Relaxed structures from a DFT study of interstitial N in a stack of orthorhombic Hf0.5Zr0.5O2 between W(001) electrodes with 6.0 more O per nm²

They can include metastable forms and reference structures, such as a clean host or a free molecule. Learned potentials proposed many of the starting structures, and made any amorphous part.

A periodic cell (Hf30NO136W78Zr30), relaxed in r2SCAN:
275
Lattice="11.3919 0 0 0.3881 11.6729 0 0.3466 0.543 26.3883" pbc="T T T"
W 9.339 5.002 0.011
W 6.752 6.924 0.044
W 8.544 9.495 0.03
W 9.991 0.461 0.134
W 3.032 1.577 0.096
W 0.489 3.255 0.071
W 2.351 5.995 0.068
W 4.137 8.795 0.052
W 7.097 4.628 1.527
W 7.784 0.129 1.585
W 0.789 0.994 1.573
W 5.238 2.041 1.56
W 9.62 2.749 1.589
W 2.678 3.815 1.565
W 11.474 5.482 1.591
W 4.517 6.533 1.577
W 8.961 7.264 1.575
W 1.962 8.269 1.556
W 6.344 9.197 1.562
W 10.743 9.926 1.569
W 3.804 11.02 1.592
W 4.889 4.23 3.134
W 6.729 6.899 3.147
W 9.998 0.565 3.201
W 3.036 1.541 3.177
W 7.447 2.388 3.164
W 0.451 3.265 3.189
W 9.28 5.056 3.164
W 2.3 6.012 3.17
W 11.128 7.764 3.164
W 4.159 8.733 3.182
W 8.562 9.562 3.163
W 1.575 10.484 3.169
W 5.991 11.409 3.164
W 2.666 3.78 4.64
W 4.508 6.463 4.646
W 7.81 0.142 4.748
W 0.818 1.058 4.732
W 5.258 1.976 4.705
W 9.651 2.824 4.719
W 7.073 4.622 4.675
W 11.473 5.525 4.704
W 8.922 7.316 4.694
W 1.939 8.25 4.66
W 6.371 9.134 4.691
W 10.762 10.021 4.703
W 3.79 10.977 4.693
W 6.684 6.86 6.249
W 9.966 0.659 6.334
W 3.078 1.564 6.282
W 7.428 2.379 6.314
W 4.871 4.233 6.278
W 9.253 5.037 6.281
W 2.288 6.017 6.276
W 11.139 7.771 6.283
W 4.128 8.712 6.329
W 8.598 9.581 6.309
W 1.593 10.454 6.273
W 6.01 11.352 6.308
W 0.468 3.335 6.353
W 2.7 3.798 7.649
N 5.11 10.063 7.594
W 4.412 6.471 7.663
W 8.89 7.188 7.793
W 1.845 8.182 7.793
W 10.789 10.113 7.788
W 0.758 0.837 7.895
W 5.425 1.93 7.871
W 9.685 2.969 7.931
W 7.135 4.657 7.855
W 11.399 5.703 7.912
W 3.604 11.249 7.903
W 6.554 8.826 7.96
W 8.249 11.568 8.107
O 6.265 0.749 9.235
O 8.278 3.827 9.333
O 9.896 6.338 9.318
O 7.716 7.85 9.403
O 10.507 9.012 9.438
O 11.716 11.352 9.371
O 2.77 4.009 9.542
O 8.917 0.997 9.575
O 1.405 1.814 9.567
O 3.962 6.434 9.56
O 6.302 5.314 9.702
O 5.377 8.819 9.7
O 5.038 2.848 9.801
O 10.568 3.155 9.844
O 1.791 8.347 9.781
O 4.017 11.648 9.821
O 0.756 5.608 9.885
O 8.176 10.458 9.958
Zr 8.112 5.869 10.439
Zr 11.346 7.409 10.541
Zr 1.022 3.67 10.6
Zr 4.466 4.702 10.593
Zr 10.118 10.764 10.582
Zr 3.66 8.2 10.655
Zr 2.142 11.889 10.706
Zr 5.114 1.137 10.924
Zr 8.853 2.455 10.912
Zr 6.948 9.155 10.999
O 7.081 1.813 11.86
O 8.223 4.322 11.913
O 9.794 6.487 11.87
O 10.638 9.021 11.922
O 6.19 11.092 11.883
O 1.246 1.938 12.016
O 2.848 4.148 11.997
O 3.734 6.652 11.998
O 0.63 11.174 11.955
O 7.304 7.262 12.059
O 5.183 8.754 12.129
O 2.787 9.613 12.118
O 9.244 0.321 12.289
O 3.317 0.462 12.296
O 5.625 5.023 12.415
O 1.135 7.365 12.375
O 4.82 2.471 12.549
O 0.433 4.667 12.478
O 10.044 2.698 12.588
O 8.17 9.695 12.604
Hf 0.943 9.352 13.136
Hf 6.593 3.424 13.208
Hf 9.934 4.699 13.195
Hf 2.119 5.742 13.181
Hf 5.416 6.947 13.238
Hf 9.165 8.02 13.192
Hf 4.51 10.408 13.193
Hf 7.809 11.679 13.186
Hf 11.086 1.062 13.261
Hf 2.906 2.394 13.265
O 7.23 1.698 14.431
O 6.046 11.206 14.421
O 1.188 1.843 14.538
O 8.125 4.209 14.454
O 9.668 6.359 14.455
O 3.672 6.486 14.485
O 5.151 8.691 14.529
O 10.584 8.838 14.455
O 0.662 11.01 14.459
O 2.729 4.024 14.551
O 7.864 8.078 14.879
O 1.648 8.407 14.898
O 3.349 10.451 14.877
O 9.933 1.104 15.001
O 3.642 1.412 14.993
O 5.485 3.456 15.008
O 10.562 3.8 15.026
O 0.993 5.785 14.971
O 6.106 6.064 14.973
O 8.5 10.802 14.991
Zr 5.528 1.422 15.745
Zr 8.867 2.667 15.741
Zr 6.813 9.635 15.719
Zr 1.031 3.771 15.818
Zr 4.378 4.965 15.806
Zr 7.976 6.08 15.758
Zr 11.34 7.316 15.76
Zr 3.483 8.394 15.776
Zr 10.378 10.757 15.773
Zr 2.356 11.98 15.804
O 7.341 1.912 17.006
O 8.239 4.417 17.024
O 9.776 6.599 17.013
O 5.308 8.927 17.047
O 10.698 9.083 17.012
O 0.802 11.285 17.012
O 6.19 11.412 16.994
O 1.352 2.105 17.093
O 2.871 4.273 17.125
O 3.772 6.76 17.07
O 4.9 2.422 17.517
O 10.062 2.722 17.51
O 0.426 4.799 17.548
O 5.59 5.052 17.53
O 7.334 7.101 17.505
O 1.134 7.382 17.498
O 2.852 9.481 17.46
O 8.028 9.709 17.466
O 9.785 11.762 17.544
O 3.143 0.381 17.551
Hf 7.879 11.718 18.25
Hf 11.126 1.162 18.3
Hf 6.636 3.472 18.274
Hf 9.918 4.733 18.29
Hf 5.454 7.054 18.324
Hf 9.048 8.141 18.279
Hf 0.975 9.41 18.262
Hf 4.598 10.465 18.292
Hf 3.024 2.408 18.355
Hf 2.143 5.814 18.373
O 7.254 1.716 19.547
O 10.575 8.887 19.538
O 0.69 11.053 19.518
O 6.118 11.192 19.536
O 1.24 1.843 19.647
O 8.157 4.199 19.562
O 9.637 6.397 19.564
O 3.677 6.49 19.639
O 5.14 8.71 19.579
O 2.695 4.018 19.696
O 9.966 1.166 20.02
O 5.456 3.485 19.977
O 10.629 3.795 19.997
O 6.121 6.111 20.047
O 7.891 8.161 20.016
O 1.656 8.434 19.956
O 3.419 10.464 20.027
O 8.546 10.786 19.989
O 3.717 1.414 20.054
O 0.977 5.812 20.096
Zr 5.602 1.428 20.805
Zr 8.925 2.696 20.844
Zr 11.311 7.379 20.82
Zr 10.394 10.8 20.775
Zr 4.428 4.945 20.922
Zr 7.951 6.15 20.878
Zr 3.466 8.46 20.878
Zr 6.869 9.69 20.885
Zr 2.428 11.993 20.856
Zr 1 3.787 20.997
O 0.839 11.239 22.04
O 8.278 4.475 22.137
O 5.32 8.995 22.146
O 10.701 9.181 22.118
O 6.247 11.483 22.104
O 7.426 1.968 22.189
O 9.825 6.657 22.151
O 3.776 6.823 22.24
O 1.427 2.092 22.298
O 2.922 4.322 22.346
O 4.996 2.601 22.41
O 10.332 2.915 22.407
O 1.236 7.591 22.429
O 5.76 5.171 22.498
O 8.157 9.849 22.534
O 9.831 11.994 22.466
O 0.493 5.014 22.635
O 7.379 7.297 22.572
O 2.878 9.555 22.569
O 3.655 12.108 22.576
Hf 11.115 1.167 23.226
Hf 0.97 9.562 23.331
Hf 3.248 2.385 23.376
Hf 6.676 3.543 23.384
Hf 9.948 4.828 23.372
Hf 2.15 6.064 23.355
Hf 5.525 7.104 23.388
Hf 9.144 8.237 23.435
Hf 4.639 10.498 23.432
Hf 7.927 11.799 23.405
O 9.348 6.392 24.642
O 10.837 8.787 24.617
O 6.278 11.047 24.608
O 0.964 11.321 24.572
O 5.194 3.81 24.746
O 8.312 3.883 24.672
O 5.035 8.638 24.675
O 3.684 5.987 24.813
O 4.141 1.317 24.912
O 6.997 1.677 24.863
O 10.286 1.845 24.87
O 9.138 11.075 24.862
O 2.101 3.011 25.001
O 6.359 6.243 25.034
O 1.488 7.273 24.998
O 11.047 4.575 25.092
O 7.994 8.659 25.083
O 3.301 10.344 25.068
W 5.229 4.898 26.295
W 6.295 12.074 26.299
W 7.793 2.925 26.363
W 11.587 8.219 26.385
W 1.924 10.952 26.379

A periodic cell (Hf30O136W78Zr30), relaxed in r2SCAN:
274
Lattice="11.3919 0 0 0.3881 11.6729 0 0.3466 0.543 26.3883" pbc="T T T"
W 9.328 4.998 0.017
W 6.744 6.924 0.05
W 11.22 7.659 0.005
W 4.119 8.785 0.049
W 8.536 9.495 0.035
W 9.979 0.46 0.147
W 3.018 1.57 0.108
W 0.475 3.247 0.082
W 2.334 5.982 0.076
W 7.083 4.625 1.542
W 7.771 0.125 1.592
W 0.777 0.987 1.583
W 5.227 2.034 1.575
W 9.604 2.745 1.601
W 2.666 3.804 1.578
W 11.455 5.471 1.604
W 4.503 6.527 1.581
W 8.946 7.259 1.583
W 1.943 8.262 1.557
W 6.329 9.193 1.558
W 10.73 9.92 1.577
W 3.788 11.012 1.593
W 4.875 4.22 3.149
W 9.981 0.559 3.217
W 3.023 1.529 3.19
W 7.433 2.384 3.178
W 0.436 3.262 3.2
W 9.262 5.053 3.177
W 2.285 6.002 3.179
W 6.716 6.895 3.156
W 11.114 7.758 3.181
W 4.142 8.723 3.172
W 8.546 9.561 3.173
W 1.563 10.477 3.177
W 5.977 11.406 3.167
W 4.496 6.46 4.648
W 0.809 1.047 4.728
W 5.245 1.964 4.73
W 9.631 2.826 4.738
W 2.651 3.764 4.654
W 7.06 4.626 4.699
W 11.453 5.525 4.72
W 8.899 7.326 4.706
W 1.929 8.243 4.669
W 6.337 9.136 4.692
W 10.754 10.022 4.716
W 3.791 10.95 4.703
W 7.785 0.135 4.762
W 9.961 0.655 6.343
W 3.049 1.52 6.295
W 7.42 2.375 6.337
W 4.854 4.21 6.29
W 9.236 5.056 6.298
W 2.271 5.998 6.281
W 6.669 6.867 6.272
W 11.11 7.776 6.294
W 4.119 8.687 6.32
W 8.573 9.578 6.324
W 1.619 10.466 6.293
W 5.977 11.315 6.32
W 0.458 3.331 6.355
W 4.429 6.443 7.633
W 2.686 3.78 7.662
W 0.764 0.88 7.827
W 8.773 7.254 7.823
W 1.822 8.152 7.791
W 6.315 9.099 7.789
W 10.81 10.128 7.772
W 3.818 11.181 7.822
W 5.431 1.872 7.921
W 9.698 2.976 7.95
W 7.122 4.651 7.887
W 11.343 5.736 7.916
W 8.2 11.561 8.121
O 6.308 0.802 9.303
O 8.337 3.839 9.338
O 9.893 6.366 9.285
O 10.568 9.055 9.441
O 11.817 11.395 9.359
O 1.544 1.846 9.52
O 2.763 4.167 9.529
O 5.411 9.16 9.549
O 8.938 1.002 9.573
O 4.141 6.532 9.554
O 7.788 7.803 9.558
O 4.93 2.822 9.821
O 6.335 5.236 9.75
O 1.809 8.327 9.789
O 3.993 11.578 9.776
O 10.609 3.096 9.859
O 0.706 5.612 9.902
O 8.218 10.468 9.963
Zr 8.142 5.87 10.46
Zr 11.341 7.426 10.544
Zr 1.041 3.688 10.591
Zr 4.471 4.739 10.591
Zr 3.703 8.269 10.559
Zr 10.17 10.801 10.554
Zr 1.776 0.274 10.725
Zr 8.868 2.445 10.927
Zr 7.014 9.128 10.949
Zr 5.109 1.142 10.965
O 7.08 1.82 11.856
O 8.234 4.311 11.935
O 9.807 6.484 11.869
O 3.71 6.674 11.942
O 10.633 9.04 11.925
O 6.192 11.095 11.889
O 0.655 11.184 11.941
O 1.252 1.942 12.002
O 2.864 4.133 11.991
O 5.214 8.732 12.012
O 7.312 7.231 12.128
O 2.813 9.598 12.115
O 9.254 0.328 12.28
O 3.327 0.471 12.27
O 5.598 5.008 12.425
O 1.11 7.367 12.396
O 0.448 4.657 12.477
O 4.84 2.443 12.607
O 10.053 2.697 12.604
O 8.154 9.686 12.598
Hf 0.953 9.349 13.131
Hf 6.608 3.43 13.22
Hf 9.949 4.7 13.205
Hf 2.128 5.754 13.162
Hf 5.41 6.946 13.192
Hf 9.167 8.022 13.196
Hf 4.539 10.378 13.156
Hf 7.814 11.678 13.177
Hf 11.091 1.062 13.267
Hf 2.914 2.405 13.275
O 7.245 1.702 14.427
O 6.052 11.215 14.416
O 1.201 1.843 14.528
O 2.743 4.036 14.547
O 8.135 4.214 14.468
O 9.673 6.361 14.456
O 3.672 6.501 14.462
O 5.162 8.702 14.455
O 10.594 8.842 14.457
O 0.668 11.011 14.451
O 3.368 10.459 14.848
O 7.893 8.091 14.91
O 1.655 8.418 14.902
O 9.947 1.107 15.006
O 3.644 1.425 15.007
O 5.505 3.467 15.028
O 10.573 3.802 15.034
O 1.003 5.791 14.965
O 6.107 6.086 14.955
O 8.512 10.809 14.979
Zr 5.537 1.427 15.739
Zr 8.876 2.67 15.747
Zr 3.498 8.402 15.748
Zr 6.829 9.648 15.707
Zr 1.044 3.778 15.819
Zr 4.385 4.982 15.793
Zr 7.973 6.086 15.756
Zr 11.344 7.317 15.758
Zr 10.388 10.756 15.771
Zr 2.372 11.973 15.8
O 7.348 1.916 17.006
O 8.244 4.423 17.029
O 9.782 6.602 17.014
O 5.313 8.93 17.01
O 10.705 9.087 17.014
O 0.81 11.287 17.006
O 6.197 11.417 16.99
O 1.358 2.108 17.089
O 2.881 4.278 17.12
O 3.776 6.769 17.054
O 2.86 9.485 17.44
O 4.909 2.418 17.526
O 10.066 2.725 17.518
O 0.433 4.8 17.548
O 5.594 5.058 17.524
O 7.34 7.102 17.513
O 1.135 7.383 17.503
O 8.033 9.716 17.463
O 9.792 11.764 17.543
O 3.148 0.382 17.551
Hf 7.885 11.724 18.249
Hf 11.134 1.163 18.298
Hf 6.639 3.477 18.272
Hf 9.923 4.737 18.291
Hf 5.458 7.055 18.316
Hf 9.054 8.146 18.276
Hf 0.986 9.411 18.257
Hf 4.608 10.464 18.279
Hf 3.032 2.41 18.352
Hf 2.147 5.818 18.369
O 7.26 1.722 19.549
O 10.581 8.892 19.538
O 0.698 11.056 19.516
O 6.121 11.198 19.531
O 1.244 1.847 19.647
O 8.16 4.206 19.565
O 9.645 6.402 19.566
O 3.682 6.497 19.633
O 5.147 8.716 19.56
O 2.702 4.022 19.694
O 9.973 1.169 20.023
O 5.462 3.491 19.98
O 10.632 3.801 20.004
O 6.122 6.118 20.047
O 7.899 8.166 20.019
O 1.661 8.438 19.957
O 3.425 10.467 20.017
O 8.549 10.792 19.992
O 3.719 1.42 20.059
O 0.985 5.816 20.099
Zr 5.605 1.433 20.804
Zr 8.927 2.7 20.844
Zr 11.314 7.382 20.819
Zr 10.401 10.804 20.772
Zr 4.429 4.95 20.92
Zr 7.956 6.152 20.875
Zr 3.474 8.463 20.869
Zr 6.873 9.696 20.88
Zr 2.432 11.993 20.854
Zr 1.008 3.788 20.994
O 0.84 11.243 22.04
O 8.277 4.479 22.141
O 5.321 8.995 22.138
O 10.699 9.185 22.119
O 6.246 11.484 22.101
O 7.428 1.969 22.192
O 9.827 6.659 22.154
O 3.775 6.825 22.239
O 1.427 2.094 22.3
O 2.924 4.321 22.347
O 4.997 2.596 22.418
O 10.323 2.913 22.418
O 1.232 7.592 22.436
O 5.756 5.171 22.501
O 8.152 9.849 22.537
O 9.831 11.99 22.471
O 0.493 5.01 22.64
O 7.38 7.294 22.574
O 2.876 9.557 22.559
O 3.652 12.108 22.584
Hf 11.113 1.169 23.228
Hf 0.968 9.564 23.328
Hf 3.248 2.384 23.383
Hf 6.676 3.544 23.387
Hf 9.947 4.828 23.375
Hf 2.147 6.062 23.356
Hf 5.528 7.103 23.385
Hf 9.142 8.236 23.439
Hf 4.634 10.492 23.43
Hf 7.924 11.799 23.403
O 9.346 6.391 24.647
O 10.837 8.786 24.622
O 6.271 11.047 24.606
O 0.96 11.314 24.575
O 8.306 3.886 24.683
O 5.022 8.635 24.669
O 5.196 3.812 24.754
O 3.669 5.975 24.823
O 4.147 1.321 24.926
O 6.994 1.677 24.867
O 10.282 1.832 24.879
O 9.126 11.07 24.867
O 2.093 2.997 25.01
O 6.349 6.244 25.039
O 1.469 7.251 25.007
O 11.039 4.566 25.1
O 7.986 8.654 25.086
O 3.291 10.341 25.068
W 5.218 4.899 26.302
W 6.28 12.073 26.295
W 7.777 2.924 26.371
W 1.915 10.957 26.384
